Relaxed point defects in AgGaGe2O6 (C2/c)

Each is one defect in a periodic cell, named by the atoms that it adds and removes. Nearby atoms may have rearranged, and its site needn't be the most stable one. Unless it was free, the lattice is the bulk crystal's, which may come from another functional.

O in place of one Ge atom (Ag8Ga8Ge15O49, charge -4), loosely relaxed in r2SCAN:
80
Lattice="-9.9854 0 0.0313 -1.6437 8.9597 5.2634 1.6437 8.9597 -5.2634" pbc="T T T"
O -7.722 9.467 -4.73
Ga -8.712 8.146 -3.942
O -0.355 7.087 -3.782
Ag -4.226 7.261 -3.825
Ge -1.642 9.922 -3.658
O -2.164 11.59 -3.614
O -5.208 11.753 -3.503
O 0.029 9.718 -3.167
O -2.692 8.91 -2.682
O -0.663 4.602 -2.576
O -5.418 8.845 -2.643
O -0.545 13.446 -2.468
O -7.74 4.456 -2.381
O -3.378 3.763 -1.962
O -8.292 8.26 -1.957
O -3.399 12.93 -1.844
Ge -1.671 3.555 -1.557
Ge -6.532 8.146 -1.569
Ag -4.642 10.651 -1.477
Ge -1.71 12.55 -1.461
O -3.028 6.422 -1.447
O -8.04 10.92 -1.372
O -6.365 15.213 -1.434
Ga -4.607 5.314 -1.286
Ag -9.34 6.215 -1.318
Ga -9.554 9.757 -1.251
Ga -4.68 14.312 -1.22
Ag -9.523 15.198 -1.224
O -3.333 15.639 -1.214
Ge -2.5 8.058 -1.127
Ge -7.549 12.552 -1.086
O -6.083 6.506 -1.046
O -1.101 10.993 -0.957
Ge -7.5 3.362 -0.85
O -0.79 8.241 -0.686
O -5.744 3.88 -0.57
O -5.862 12.736 -0.577
O -3.334 0.516 -0.101
O -3.532 8.931 0.008
O -6.334 9.098 -0.042
O -1.486 13.547 0.049
O -1.401 4.13 0.108
O -8.549 4.47 0.107
O -8.655 13.228 0.116
O -7.252 2.117 0.515
O -4.07 5.165 0.714
O -9.158 9.602 0.674
O -4.289 14.166 0.74
O -3.891 11.456 1.028
O -8.916 6.903 1.071
Ge -7.449 9.767 1.127
Ge -2.577 14.437 1.131
Ge -2.357 5.187 1.165
Ag -5.319 7.222 1.232
O -9.014 15.721 1.161
Ag -9.803 2.48 1.289
Ga -10.373 8.081 1.313
Ga -5.338 3.831 1.404
O -1.831 6.816 1.369
Ag -0.511 11.695 1.36
Ga -5.435 12.564 1.365
Ge -3.301 9.89 1.547
Ge -8.285 5.383 1.641
O -6.913 11.353 1.644
Ge -8.422 14.161 1.637
O -1.621 9.474 1.915
O -6.541 5.352 1.997
O -6.685 14.059 2.023
O -7.207 8.652 2.476
O -4.514 8.997 2.5
O -9.448 4.412 2.614
O -9.956 8.201 3.263
O -9.898 10.982 3.503
O -2.822 10.851 3.602
Ge -8.256 8.013 3.776
Ga -11.184 9.649 3.965
Ge -4.255 8.25 4.103
Ag -6.7 10.673 4.107
O -2.545 8.109 4.388
O -7.629 8.795 5.149

O in place of one Ge atom (Ag8Ga8Ge15O49, charge -1, atomic moments summing to 0.9 μB), relaxed in r2SCAN:
80
Lattice="-9.9854 0 0.0313 -1.6437 8.9597 5.2634 1.6437 8.9597 -5.2634" pbc="T T T"
O -7.724 9.521 -4.719
Ag -4.507 7.436 -4.012
Ga -8.729 8.141 -3.957
O -0.314 7.042 -3.783
Ge -1.682 9.814 -3.761
O -5.201 11.639 -3.321
O 0.008 9.725 -3.25
O -2.706 8.821 -2.733
O -5.381 8.783 -2.565
O -7.758 4.452 -2.54
O -0.675 4.584 -2.491
O -0.583 13.412 -2.492
O -8.309 8.299 -1.967
O -3.422 3.747 -1.934
O -3.373 12.763 -1.863
Ge -1.704 3.528 -1.505
Ge -6.588 8.082 -1.526
Ag -4.578 10.541 -1.499
O -3.027 6.405 -1.383
O -8.046 10.962 -1.425
Ge -1.674 12.574 -1.375
O -3.135 15.432 -1.416
Ga -4.593 5.318 -1.277
Ag -9.441 6.282 -1.321
Ga 0.407 9.782 -1.319
Ag -9.481 15.203 -1.291
Ga -4.634 14.303 -1.204
Ge -2.49 8.045 -1.145
Ge -7.508 12.574 -1.09
Ge -7.525 3.486 -1.026
O -6.136 6.44 -1.027
O -1.123 10.958 -1.041
O -6.16 15.474 -1.014
O -0.781 8.25 -0.693
O -5.817 12.764 -0.608
O -5.835 3.772 -0.516
O -3.513 9.03 -0.074
O -6.214 0.181 -0.046
O -8.605 4.465 -0.002
O -6.336 9.076 -0.038
O -8.623 13.37 0.022
O -1.439 13.48 0.147
O -1.428 4.099 0.163
O -4.114 5.148 0.704
O -9.145 9.622 0.655
O -4.243 14.171 0.745
O -7.598 2.23 0.946
O -8.831 6.964 1.117
Ge -7.444 9.826 1.107
O -3.88 11.464 1.094
Ge -2.389 5.206 1.163
Ge -2.545 14.385 1.203
O -8.892 15.854 1.237
O -3.917 2.478 1.289
Ag -5.408 7.184 1.261
Ga -10.364 8.099 1.299
Ag -9.872 2.424 1.35
Ga -5.278 3.789 1.42
O -1.823 6.827 1.366
Ag -0.459 11.624 1.359
Ga -5.4 12.602 1.352
Ge -8.311 5.365 1.513
Ge -3.295 9.875 1.531
O -6.944 11.45 1.536
Ge -8.376 14.233 1.568
O -1.6 9.516 1.915
O -6.646 14.168 2.016
O -6.625 5.239 2.055
O -4.432 8.894 2.474
O -9.393 4.45 2.598
O -7.159 8.832 2.561
O -9.942 8.227 3.264
O -9.791 10.943 3.619
O -2.842 10.823 3.702
Ge -8.25 8.18 3.804
Ga -1.226 9.659 3.92
Ge -4.172 8.087 4.049
Ag -6.456 10.707 4.049
O -2.467 8.087 4.429
O -5.102 9.115 5.138

O in place of one Ge atom (Ag8Ga8Ge15O49, charge -3, atomic moments summing to 0.9 μB), loosely relaxed in r2SCAN:
80
Lattice="-9.9854 0 0.0313 -1.6437 8.9597 5.2634 1.6437 8.9597 -5.2634" pbc="T T T"
O -7.721 9.46 -4.735
Ga -8.713 8.137 -3.948
O -0.356 7.095 -3.783
Ag -4.212 7.272 -3.821
Ge -1.624 9.922 -3.692
O -2.151 11.585 -3.701
O -5.177 11.703 -3.469
O 0.043 9.728 -3.188
O -2.683 8.943 -2.69
O -0.675 4.611 -2.558
O -5.356 8.785 -2.595
O -0.56 13.474 -2.463
O -7.746 4.445 -2.383
O -3.389 3.773 -1.953
O -8.283 8.265 -1.964
O -3.391 12.873 -1.836
Ge -1.683 3.551 -1.549
O -3.078 6.475 -1.506
Ge -6.547 8.111 -1.542
Ag -4.621 10.596 -1.55
O -8.022 10.916 -1.384
Ge -1.69 12.575 -1.424
O -6.347 15.224 -1.44
Ga -4.603 5.302 -1.281
Ag -9.357 6.22 -1.307
Ga -9.551 9.769 -1.262
O -3.319 15.61 -1.273
Ga -4.668 14.292 -1.226
Ag -9.509 15.202 -1.222
Ge -2.498 8.083 -1.134
Ge -7.543 12.55 -1.08
O -6.095 6.481 -1.023
O -1.083 11.007 -0.968
Ge -7.502 3.379 -0.848
O -0.784 8.251 -0.702
O -5.749 3.841 -0.557
O -5.851 12.735 -0.58
O -3.381 0.442 -0.117
O -6.107 17.743 -0.052
O -3.526 9.019 -0.037
O -6.33 9.095 -0.041
O -1.402 4.125 0.116
O -8.547 4.474 0.116
O -8.658 13.237 0.109
O -1.484 13.559 0.079
O -7.308 2.128 0.589
O -4.072 5.174 0.696
O -9.15 9.603 0.665
O -4.304 14.215 0.747
O -3.889 11.487 1.044
O -8.892 6.926 1.085
Ge -7.447 9.777 1.13
Ge -2.359 5.192 1.162
Ag -5.336 7.207 1.246
Ge -2.584 14.444 1.153
O -8.984 15.737 1.188
Ag -9.787 2.465 1.291
O -1.846 6.833 1.311
Ga -10.376 8.09 1.295
Ga -5.305 3.824 1.403
Ag -0.498 11.682 1.378
Ga -5.44 12.571 1.37
Ge -3.298 9.915 1.548
O -6.92 11.369 1.629
Ge -8.428 14.156 1.637
Ge -8.29 5.396 1.651
O -1.615 9.493 1.904
O -6.544 5.297 2.001
O -6.69 14.074 2.029
O -7.204 8.717 2.531
O -4.501 8.978 2.472
O -9.44 4.406 2.615
O -9.972 8.201 3.25
O -2.836 10.844 3.602
O -9.871 10.966 3.551
Ge -8.282 8.013 3.772
Ga -11.199 9.643 3.959
Ge -4.245 8.223 4.073
Ag -6.717 10.641 4.142
O -2.538 8.102 4.377

Ag in place of one O atom (Ag9Ga8Ge16O47, charge +1), loosely relaxed in r2SCAN:
80
Lattice="-9.9854 0 0.0313 -1.6437 8.9597 5.2634 1.6437 8.9597 -5.2634" pbc="T T T"
O -1.937 8.932 -5.172
O -7.575 9.806 -4.57
O -0.24 6.998 -4.066
Ge -5.819 10.019 -4.113
O -7.115 7.137 -4.033
Ag -3.811 7.159 -3.85
Ga -8.693 8.211 -3.945
Ge -1.734 9.841 -3.598
O -0.01 9.597 -3.254
O -0.525 4.619 -2.579
O -2.86 8.896 -2.6
O -7.79 13.185 -2.62
O -0.586 13.39 -2.614
O -5.768 9.37 -2.419
O -3.297 3.907 -1.985
O -3.376 12.753 -1.963
O -8.386 8.288 -1.937
Ge -1.597 3.704 -1.519
Ge -6.657 8.166 -1.506
Ge -1.677 12.532 -1.519
O -6.098 6.518 -1.395
O -1.218 10.847 -1.38
O -2.975 15.394 -1.441
Ge -7.487 3.623 -1.254
Ga -4.598 5.322 -1.309
Ag -9.514 6.342 -1.268
O -3.059 6.45 -1.341
Ga 0.378 9.714 -1.273
Ga -4.532 14.265 -1.273
Ag 0.303 15.241 -1.295
Ag -4.503 10.792 -1.206
Ge -2.597 8.088 -1.023
O -8.079 10.885 -0.966
Ge -7.52 12.538 -0.985
O -5.996 15.496 -1.008
O -5.813 3.824 -0.692
O -0.87 8.233 -0.626
O -5.809 12.765 -0.597
O -8.612 4.507 -0.182
O -8.546 13.608 -0.032
O -1.367 4.497 0.063
O -6.451 8.811 0.138
O -3.648 8.94 0.111
O -1.383 13.295 0.06
O -4.209 5.124 0.666
O -9.231 9.466 0.734
O -4.142 14.131 0.666
Ge -2.509 5.331 1.123
Ge -7.515 9.855 1.097
Ge -2.429 14.309 1.084
O -3.986 2.439 1.159
O -3.883 11.468 1.204
Ag -0.616 2.633 1.33
Ga -5.425 3.682 1.321
Ga -0.598 8.159 1.335
Ag -10.336 11.595 1.303
Ga -5.395 12.638 1.333
Ag -5.316 7.187 1.356
O -7.204 2.871 1.473
Ge -8.216 4.811 1.505
O -8.87 6.601 1.486
O -2.045 6.963 1.488
Ge -8.284 14.45 1.538
Ge -3.39 9.858 1.648
O -6.904 11.418 1.591
O -6.577 5.254 2.017
O -1.665 9.658 2
O -6.59 14.12 1.963
O -9.408 13.512 2.52
O -7.319 8.856 2.63
O -4.466 8.998 2.764
Ge -8.399 7.476 2.99
O -10.016 8.185 3.253
O -9.686 10.972 3.661
Ag -5.865 10.857 3.85
Ga -11.185 9.837 3.991
O -2.774 11.002 3.961
Ge -4.115 8.043 4.275
O -2.398 8.359 4.593
Ag -7.513 9.158 4.944

Ag in place of one O atom (Ag9Ga8Ge16O47, charge +3), loosely relaxed in r2SCAN:
80
Lattice="-9.9854 0 0.0313 -1.6437 8.9597 5.2634 1.6437 8.9597 -5.2634" pbc="T T T"
O -7.549 9.429 -4.52
Ge -6.133 8.391 -4.247
Ag -3.408 7.155 -3.957
Ga 0.969 8.213 -3.9
Ge -1.758 9.891 -3.792
Ag -6.291 11.289 -3.737
O -0.387 6.97 -3.636
O -0.074 9.709 -3.239
O -7.566 13.109 -2.685
O -5.63 8.813 -2.59
O -2.874 9.29 -2.565
O -3.182 12.722 -1.988
O -3.377 3.893 -1.93
O -8.407 8.239 -1.945
Ge -1.663 3.587 -1.554
O -3.106 6.671 -1.562
Ag -4.627 10.748 -1.567
Ge -1.487 12.685 -1.457
Ge -6.73 8.016 -1.39
Ag 0.393 15.303 -1.362
Ga -4.517 5.412 -1.349
O -7.922 10.804 -1.324
Ga -4.466 14.16 -1.318
Ag 0.247 6.327 -1.195
O -6.171 6.372 -1.222
Ga -9.573 9.809 -1.238
Ge -2.573 8.266 -1.118
O -1.154 2.015 -0.97
O -8.134 2.178 -1.007
Ge -7.534 3.826 -1.003
O -0.946 11.104 -1.024
Ge -7.406 12.44 -0.996
O -5.656 12.655 -0.663
O -0.87 8.391 -0.634
O -5.812 3.804 -0.549
O -1.345 4.649 -0.105
O -8.506 13.518 -0.119
O -6.447 17.412 -0.088
O -3.658 9.14 -0.021
O -1.262 13.719 -0.026
O -8.493 4.835 0.096
O -6.421 8.854 0.136
O -3.689 17.821 0.052
O -4.081 5.324 0.611
O -4.093 14.088 0.631
O -9.199 9.654 0.727
O -3.839 2.543 0.993
Ge -2.368 5.456 1.072
Ge -7.486 9.882 1.12
Ge -2.414 14.289 1.186
O -8.797 15.866 1.214
Ag -0.687 2.765 1.334
Ga -5.106 3.873 1.284
O -6.976 11.553 1.26
Ga -5.349 12.632 1.347
Ag -5.405 7.177 1.37
Ga -0.498 8.286 1.353
Ag -0.439 11.679 1.376
O -1.967 7.096 1.46
O -3.798 11.563 1.462
Ge -8.237 14.178 1.504
O -8.84 7.117 1.585
Ge -3.371 9.886 1.565
Ge -8.236 5.444 1.805
O -6.536 14.167 1.92
O -6.534 4.9 1.994
O -1.675 9.749 2.057
O -2.113 4.497 2.567
O -4.5 9.074 2.646
O -9.371 13.397 2.589
O -7.265 9.125 2.728
O -2.114 13.338 2.655
Ge -8.357 7.903 3.41
O -10.085 8.384 3.369
O -7.785 6.225 3.662
O -4.775 6.517 3.686
Ag -6.337 10.8 3.97
Ge -4.241 8.118 4.121
Ga -11.242 9.874 4.057
O -2.563 8.267 4.663

Ag in place of one O atom (Ag9Ga8Ge16O47, charge -1), loosely relaxed in r2SCAN:
80
Lattice="-9.9854 0 0.0313 -1.6437 8.9597 5.2634 1.6437 8.9597 -5.2634" pbc="T T T"
O -7.442 9.677 -4.539
O -0.368 7.153 -4.186
Ga -8.628 8.196 -3.925
Ge -5.738 10.042 -3.94
Ag -4.058 7.146 -3.829
Ge -1.575 10.015 -3.377
O 0.154 9.654 -3.228
O -5.48 11.67 -3.221
O -0.656 4.809 -2.737
O -5.584 8.835 -2.546
O -2.699 8.956 -2.529
O -3.361 3.978 -2.009
O -8.325 8.16 -1.948
O -3.415 12.86 -1.903
Ge -1.616 3.679 -1.761
Ge -1.675 12.626 -1.683
O -3.236 6.606 -1.481
Ge -6.635 8.032 -1.399
O -7.923 10.794 -1.418
O -1.053 10.995 -1.417
Ga -4.654 5.311 -1.266
Ag -9.543 6.223 -1.272
Ga -9.461 9.73 -1.254
Ga -4.658 14.226 -1.346
Ag -9.535 15.233 -1.327
Ag -4.556 10.715 -1.189
Ge -7.517 12.46 -1.191
O -3.161 15.504 -1.198
Ge -7.517 3.581 -1.093
O -6.214 6.366 -1.131
Ge -2.515 8.097 -0.909
O -0.766 8.368 -0.668
O -5.806 3.671 -0.598
O -5.861 12.675 -0.582
O -1.422 4.437 -0.109
O -8.644 13.185 -0.004
O -1.46 13.398 -0.047
Ag -5.517 0.396 0.111
O -3.329 0.409 0.13
O -8.56 4.333 0.101
O -6.349 8.915 0.118
O -3.539 9.162 0.113
O -4.2 5.156 0.624
O -4.323 14.155 0.628
O -9.118 9.629 0.721
Ge -2.577 14.443 0.87
Ge -2.485 5.361 0.96
O -9.019 6.812 1.007
O -8.975 15.783 1.045
Ag -0.43 2.66 1.134
O -2.037 7.058 1.051
Ga -10.342 8.113 1.327
Ge -7.432 9.695 1.292
Ag -0.504 11.631 1.253
Ga -5.473 12.627 1.328
Ga -5.531 3.65 1.392
Ag -5.262 7.193 1.438
O -3.815 2.686 1.532
O -3.81 11.554 1.481
Ge -8.44 14.186 1.465
Ge -8.331 5.333 1.658
O -6.833 11.298 1.67
O -6.539 5.239 1.837
Ge -3.277 9.886 1.756
O -1.543 9.6 1.992
O -6.751 14.055 1.981
O -9.537 4.31 2.538
O -2.269 4.746 2.625
O -7.228 8.629 2.686
O -9.499 13.424 2.65
O -4.345 8.914 2.801
O -9.957 8.169 3.283
O -8.017 6.049 3.543
O -9.621 10.922 3.714
Ag -5.805 10.878 3.805
O -2.65 11.027 3.852
Ge -8.292 7.787 3.956
Ga -11.062 9.741 3.984
Ge -4.085 8.111 4.453
O -2.334 8.369 4.601

Ag in place of one O atom (Ag9Ga8Ge16O47, charge +2, atomic moments summing to 0.9 μB), loosely relaxed in r2SCAN:
80
Lattice="-9.9854 0 0.0313 -1.6437 8.9597 5.2634 1.6437 8.9597 -5.2634" pbc="T T T"
O -7.552 9.696 -4.489
Ag -4.043 7.308 -4.058
O -7.195 6.997 -3.999
O -0.32 7.049 -4.039
Ge -5.847 9.866 -3.972
Ga -8.728 8.148 -3.907
Ge -1.7 9.827 -3.691
O -5.377 11.56 -3.682
O 0.001 9.596 -3.244
O -2.852 8.923 -2.701
O -7.74 13.144 -2.681
O -0.501 4.627 -2.584
O -0.554 13.446 -2.594
O -5.605 9.012 -2.42
O -3.269 3.953 -1.963
O -8.39 8.248 -1.909
O -3.337 12.747 -1.948
Ge -1.571 3.786 -1.464
O -3.142 6.51 -1.453
Ge -1.636 12.572 -1.493
Ge -6.69 8.023 -1.419
Ga -4.608 5.317 -1.285
Ga 0.381 9.732 -1.277
O -1.142 10.911 -1.279
Ga -4.527 14.245 -1.282
Ag 0.331 15.261 -1.283
Ge -7.422 3.53 -1.21
Ag -9.527 6.319 -1.225
O -6.203 6.373 -1.165
Ag -4.565 10.797 -1.236
O -1.033 2.17 -1.075
Ge -2.614 8.115 -1.123
O -7.983 10.825 -1.025
Ge -7.481 12.502 -1.041
O -6.014 15.513 -1.048
O -5.754 3.713 -0.654
O -0.906 8.262 -0.632
O -5.789 12.773 -0.605
O -8.584 4.375 -0.153
O -8.555 13.521 -0.081
O -3.648 9.017 0
O -1.33 4.696 0.059
O -1.381 13.401 0.063
O -6.444 8.815 0.153
O -4.203 5.142 0.678
O -9.247 9.517 0.722
O -4.176 14.182 0.666
Ge -7.519 9.896 1.057
Ge -2.468 14.348 1.103
O -3.864 2.474 1.158
Ge -2.52 5.399 1.166
O -3.879 11.512 1.246
Ag -0.65 2.652 1.332
Ga -5.375 3.629 1.343
Ga -0.677 8.253 1.324
Ag -0.414 11.607 1.264
Ga -5.388 12.69 1.344
O -8.828 6.672 1.43
Ag -5.34 7.163 1.387
Ge -8.261 4.951 1.468
O -2.121 7.058 1.512
Ge -8.318 14.314 1.503
Ge -3.417 9.872 1.552
O -6.896 11.438 1.593
O -6.6 5.129 2.014
O -1.71 9.739 2.036
O -6.617 14.151 1.98
O -9.37 13.328 2.525
O -7.326 8.894 2.601
O -4.453 9.027 2.711
Ge -8.406 7.527 2.969
O -10.043 8.179 3.217
O -4.645 6.458 3.76
O -9.576 10.826 3.814
Ag -5.703 10.862 3.797
Ga -11.228 9.861 4.034
Ge -4.133 8.059 4.219
O -2.426 8.382 4.602
Ag -7.667 9.438 4.777
O -5.272 8.971 5.259

Ga in place of one O atom (Ag8Ga9Ge16O47, charge +1), loosely relaxed in r2SCAN:
80
Lattice="-9.9854 0 0.0313 -1.6437 8.9597 5.2634 1.6437 8.9597 -5.2634" pbc="T T T"
O -2.047 8.949 -5.046
O -7.413 9.641 -4.557
Ge -5.671 9.902 -4.085
Ga -8.673 8.146 -3.962
Ag -3.718 7.121 -3.585
O -5.405 11.562 -3.544
Ge -1.68 9.976 -3.395
O 0.065 9.6 -3.326
O -7.805 13.173 -2.733
O -0.65 4.694 -2.568
O -5.523 8.836 -2.608
O -2.768 8.91 -2.466
O -8.344 8.22 -1.983
O -3.348 12.749 -1.956
O -3.431 3.855 -1.945
Ge -1.699 3.63 -1.598
O -1.126 10.962 -1.631
Ge -1.643 12.655 -1.557
O -6.312 15.006 -1.6
Ge -6.633 8.027 -1.51
Ga -4.576 14.183 -1.353
O -3.129 15.45 -1.417
Ag 0.38 6.327 -1.262
O -3.156 6.501 -1.346
Ga -9.534 9.733 -1.328
Ag -9.526 15.301 -1.306
Ga -4.657 5.274 -1.24
O -6.198 6.378 -1.174
Ag -4.562 10.685 -1.243
Ge -7.574 3.717 -1.081
O -7.943 10.832 -1.149
Ge -7.47 12.527 -1.111
Ge -2.553 8.064 -0.829
O -0.793 8.318 -0.668
O -5.76 12.675 -0.65
O -5.85 3.735 -0.645
O -8.607 13.394 -0.062
O -1.438 4.391 0.018
O -8.585 4.65 0.034
O -6.365 8.907 0.01
O -1.432 13.284 0.086
O -3.598 9.106 0.165
O -9.235 9.657 0.644
O -4.24 14.167 0.646
O -4.213 5.127 0.679
Ge -7.486 9.952 0.909
Ge -2.505 5.355 1.037
O -4 2.432 1.098
O -2.011 7.043 1.139
Ge -2.514 14.315 1.063
O -8.871 15.891 1.111
O -1.976 15.979 1.1
Ag -0.389 2.6 1.186
Ga -5.467 3.637 1.335
Ga -0.44 8.209 1.319
Ga -5.43 12.655 1.324
Ag -5.359 7.244 1.392
Ag -10.38 11.61 1.38
O -3.84 11.558 1.434
O -8.829 7.011 1.483
O -6.945 11.524 1.458
Ge -8.361 14.272 1.48
Ge -8.288 5.306 1.71
Ge -3.36 9.905 1.785
O -6.522 5.173 1.884
O -1.619 9.657 2.015
O -6.654 14.155 1.951
O -7.261 9.076 2.476
O -9.473 13.47 2.599
O -2.241 4.693 2.685
O -4.461 9.003 2.854
Ge -8.261 7.795 3.308
O -10.014 8.284 3.302
Ag -6.266 10.785 3.827
O -9.686 11.027 3.875
O -2.756 10.968 3.935
Ga -11.138 9.807 4.016
Ge -4.162 8.039 4.389
O -2.432 8.375 4.621
Ga -7.252 8.863 5.152

Ga in place of one O atom (Ag8Ga9Ge16O47, charge +3), loosely relaxed in r2SCAN:
80
Lattice="-9.9854 0 0.0313 -1.6437 8.9597 5.2634 1.6437 8.9597 -5.2634" pbc="T T T"
O -2.088 8.857 -5.114
O -7.422 9.674 -4.602
Ge -5.68 9.828 -4.202
Ga -8.662 8.177 -3.991
Ag -3.839 7.186 -3.682
Ge -1.699 9.918 -3.473
O 0.031 9.557 -3.328
O -7.767 13.049 -2.628
O -0.558 4.782 -2.542
O -2.856 8.972 -2.534
O -5.595 9.056 -2.549
O -8.363 8.268 -1.981
O -3.335 12.74 -1.968
O -3.302 3.928 -1.925
O -1.106 10.923 -1.592
Ge -1.588 3.804 -1.48
Ge -6.648 8.086 -1.505
Ge -1.633 12.608 -1.53
O -6.221 6.398 -1.404
O -3.198 6.543 -1.388
Ga -4.64 5.305 -1.28
Ga -9.56 9.692 -1.278
Ag -4.616 10.801 -1.272
Ga -4.511 14.268 -1.273
Ge -7.465 3.521 -1.219
Ag -9.457 6.351 -1.185
Ag 0.368 15.254 -1.247
O -1.022 2.194 -1.141
Ge -7.484 12.486 -0.965
O -5.904 15.837 -0.991
Ge -2.653 8.123 -0.935
O -7.942 10.787 -0.9
O -5.8 3.779 -0.672
O -0.899 8.321 -0.644
O -5.791 12.835 -0.591
O -8.629 4.337 -0.14
O -8.571 13.464 0.002
O -1.359 4.653 0.079
O -3.711 9.104 0.102
O -1.402 13.282 0.09
O -6.495 8.708 0.165
O -4.243 5.14 0.688
O -9.234 9.474 0.739
O -4.165 14.217 0.653
O -3.95 2.419 1.048
Ge -7.506 9.896 1.035
O -1.922 15.997 0.973
Ge -2.547 5.424 1.124
Ge -2.45 14.329 1.078
O -8.829 15.954 1.136
Ag -0.624 2.61 1.281
Ga -5.39 3.647 1.334
O -2.21 7.132 1.279
Ga -0.733 8.314 1.311
Ag -10.325 11.585 1.291
O -3.831 11.587 1.308
O -8.855 6.536 1.43
Ag -5.313 7.196 1.41
Ga -5.373 12.686 1.364
O -6.999 2.583 1.452
Ge -8.27 4.807 1.501
O -6.803 11.376 1.626
Ge -8.323 14.347 1.57
Ge -3.473 9.928 1.686
O -1.729 9.77 2.035
O -6.609 14.103 1.966
O -6.639 5.131 2.075
O -9.434 13.384 2.55
O -2.227 4.625 2.691
O -7.414 8.937 2.707
Ge -8.476 7.49 2.875
O -4.503 9.129 2.894
O -10.093 8.135 3.165
O -4.685 6.497 3.693
O -9.559 10.824 3.756
Ag -5.976 10.897 3.929
Ga -11.21 9.901 4.008
Ge -4.118 8.021 4.347
O -2.41 8.442 4.572
Ga -7.212 8.86 4.796

Ga in place of one O atom (Ag8Ga9Ge16O47, charge +5), loosely relaxed in r2SCAN:
80
Lattice="-9.9854 0 0.0313 -1.6437 8.9597 5.2634 1.6437 8.9597 -5.2634" pbc="T T T"
O -7.435 9.829 -4.365
O -7.112 7.131 -4.058
Ge -6.101 8.664 -4.073
O -0.391 7.097 -3.948
Ga 1.061 8.222 -3.899
Ag -3.535 7.043 -3.818
Ge -1.871 9.63 -3.743
Ga -7.6 11.573 -3.487
O -0.113 9.663 -3.279
O -0.482 4.657 -2.628
O -7.78 4.499 -2.513
O -2.883 8.875 -2.544
O -7.627 13.223 -2.458
O -5.607 8.963 -2.421
O -3.357 3.844 -1.969
O -8.372 8.297 -1.96
O -3.192 12.744 -1.975
Ge -1.597 3.602 -1.753
Ag -4.473 10.812 -1.582
O -7.919 10.957 -1.624
O -6.199 6.358 -1.464
Ge -1.462 12.744 -1.546
Ag -9.491 15.229 -1.363
Ga -4.557 5.288 -1.306
Ge -6.716 8.028 -1.341
Ga 0.402 9.795 -1.308
Ga -4.426 14.234 -1.349
O -0.984 2.077 -1.154
Ag -9.509 6.168 -1.158
O -3.02 6.468 -1.207
O -0.88 11.16 -1.141
Ge -7.523 3.506 -1.012
Ge -2.523 8.124 -0.923
O -0.785 8.368 -0.695
Ge -7.401 12.457 -0.714
O -5.635 12.77 -0.659
O -5.82 3.717 -0.55
O -1.344 4.501 -0.118
O -3.667 17.799 -0.051
O -3.62 9.212 -0.038
O -1.211 13.668 -0.045
O -8.486 13.609 0.11
O -6.409 17.622 0.08
O -6.39 8.758 0.217
O -8.441 3.88 0.523
O -4.149 5.183 0.616
O -9.103 9.63 0.641
O -4.083 14.16 0.599
Ge -2.418 5.531 0.861
O -8.935 6.795 1.033
O -6.945 11.51 1.008
Ag -1.588 2.678 1.1
Ge -2.383 14.376 1.057
O -3.993 2.328 1.164
O -2.019 7.185 1.236
Ge -7.442 9.819 1.165
Ga -5.187 3.782 1.32
Ga -10.348 8.17 1.277
Ag -10.355 11.733 1.321
Ga -5.277 12.669 1.296
Ag -5.241 7.16 1.406
O -3.682 11.613 1.529
Ge -3.274 9.896 1.562
Ge -8.268 14.37 1.747
Ge -8.245 5.429 1.881
O -1.554 9.692 1.925
O -6.52 4.987 1.985
O -6.531 14.129 1.977
O -2.165 4.64 2.458
O -4.352 9.062 2.683
O -7.181 9.174 2.785
O -9.966 8.228 3.247
O -7.751 6.397 3.565
O -4.602 6.489 3.712
Ge -8.255 8.09 3.66
Ga -1.197 9.836 3.825
O -9.609 10.858 3.766
Ag -6.038 10.81 3.949
Ge -4.073 8.092 4.166
O -2.361 8.403 4.666

Ga in place of one O atom (Ag8Ga9Ge16O47, charge -1), loosely relaxed in r2SCAN:
80
Lattice="-9.9854 0 0.0313 -1.6437 8.9597 5.2634 1.6437 8.9597 -5.2634" pbc="T T T"
O -1.958 8.926 -5.01
O -7.426 9.712 -4.557
Ge -5.595 9.836 -4.167
Ag -3.951 7.369 -4.076
Ga -8.616 8.213 -3.949
O -5.304 11.469 -3.464
Ge -1.671 9.807 -3.418
O 0.088 9.561 -3.25
O -0.603 4.775 -2.703
O -7.831 13.2 -2.718
O -5.533 8.865 -2.577
O -2.751 8.78 -2.471
O -3.36 3.991 -2.004
O -8.309 8.183 -1.962
O -3.403 12.742 -1.931
Ge -1.607 3.715 -1.719
Ge -1.656 12.542 -1.722
Ge -6.613 8.077 -1.432
O -1.087 10.899 -1.426
Ga -4.617 14.149 -1.358
Ag 0.353 15.24 -1.375
O -3.136 15.389 -1.356
Ga -4.65 5.312 -1.28
Ag 0.37 6.304 -1.259
Ga -9.501 9.714 -1.258
O -7.954 10.787 -1.339
O -6.176 6.414 -1.164
O -3.1 6.466 -1.154
Ag -4.598 10.684 -1.247
Ge -7.616 3.828 -1.116
Ge -7.52 12.455 -1.138
Ag -3.539 1.885 -1.046
Ge -2.51 8.076 -0.805
O -5.9 3.826 -0.678
O -0.763 8.344 -0.601
O -5.838 12.645 -0.592
O -1.427 4.437 -0.064
O -1.455 13.271 -0.064
O -8.63 13.281 -0.015
O -8.666 4.483 0.095
O -3.551 9.169 0.141
O -6.365 8.844 0.174
O -4.281 14.119 0.623
O -4.228 5.045 0.656
O -9.146 9.641 0.746
Ge -2.518 5.412 0.928
Ge -2.533 14.307 0.885
O -8.911 15.874 1.001
O -1.942 15.967 0.984
O -8.992 6.892 1.09
Ag -0.477 2.636 1.21
O -2.03 7.086 1.224
Ag -0.418 11.631 1.237
Ga -5.479 3.615 1.35
Ge -7.447 9.726 1.272
Ga -10.326 8.152 1.435
Ga -5.471 12.601 1.36
Ge -8.372 14.285 1.449
O -3.83 2.5 1.464
Ag -5.304 7.141 1.46
O -3.799 11.533 1.549
O -6.897 11.348 1.637
Ge -8.344 5.385 1.722
O -6.564 5.147 1.85
Ge -3.301 9.847 1.794
O -6.683 14.141 1.95
O -1.546 9.64 2.053
O -2.281 4.684 2.585
O -9.536 13.56 2.573
O -4.354 8.87 2.848
O -7.409 8.878 2.873
O -9.952 8.214 3.415
O -7.986 6.061 3.528
O -9.572 11.062 3.752
O -2.643 11.059 3.947
Ga -11.09 9.771 4.03
Ge -8.31 7.736 4.158
Ga -7.568 10.453 4.208
Ge -4.124 7.961 4.498
O -2.394 8.404 4.624
